Relaxed structures from a DFT study of the aqueous cleavage of the Si-C bond of SiF3-CH3 (a cluster model of a low-k organosilicate) by water; 1 further explicit water

They can include metastable forms and fragments. Learned potentials proposed many of the starting structures.

The reactants' complex (1 C, 3 F, 7 H, 2 O and 1 Si atoms, singlet), relaxed in B3LYP-D4 in a continuum of water:
14
pbc="F F F"
F -0.836 -0.53 1.624
Si 0.086 0.765 1.463
F 0.647 1.028 2.943
F -0.906 1.99 1.194
C 1.437 0.61 0.26
O -1.558 0.041 -1.228
O -0.075 -2.332 -1.247
H 2.041 -0.282 0.493
H 2.085 1.498 0.32
H 1.042 0.519 -0.76
H -1.641 0.436 -2.11
H -2.472 -0.126 -0.95
H -0.585 -1.491 -1.241
H 0.737 -2.127 -0.762

The products' complex (1 C, 3 F, 7 H, 2 O and 1 Si atoms, singlet), relaxed in B3LYP-D4 in a continuum of water:
14
pbc="F F F"
F -0.265 0.641 -2.033
Si -0.251 1.796 -0.942
F -0.813 3.103 -1.653
F 1.28 2.109 -0.649
C 1.621 -1.25 0.184
O -1.777 -0.817 1.3
O -1.09 1.476 0.356
H 2.135 -2.1 0.657
H 1.341 -0.519 0.956
H 0.717 -1.609 -0.329
H -1.184 -1.524 0.998
H -2.66 -1.084 0.999
H 2.291 -0.775 -0.547
H -1.346 0.554 0.703

An intermediate (1 C, 3 F, 7 H, 2 O and 1 Si atoms, singlet), relaxed in B3LYP-D4 in a continuum of water:
14
pbc="F F F"
F -0.051 -0.22 2.074
Si 0.007 -0.619 0.461
F -1.209 -1.75 0.59
F 1.275 -1.679 0.66
C 0.046 -0.4 -1.404
O -1.459 0.905 0.436
O 1.384 0.977 0.516
H 0.932 -0.904 -1.821
H -0.846 -0.86 -1.855
H 0.077 0.654 -1.715
H -2.005 0.951 1.239
H -2.08 0.893 -0.312
H 2.032 1.011 -0.208
H 1.895 1.043 1.34
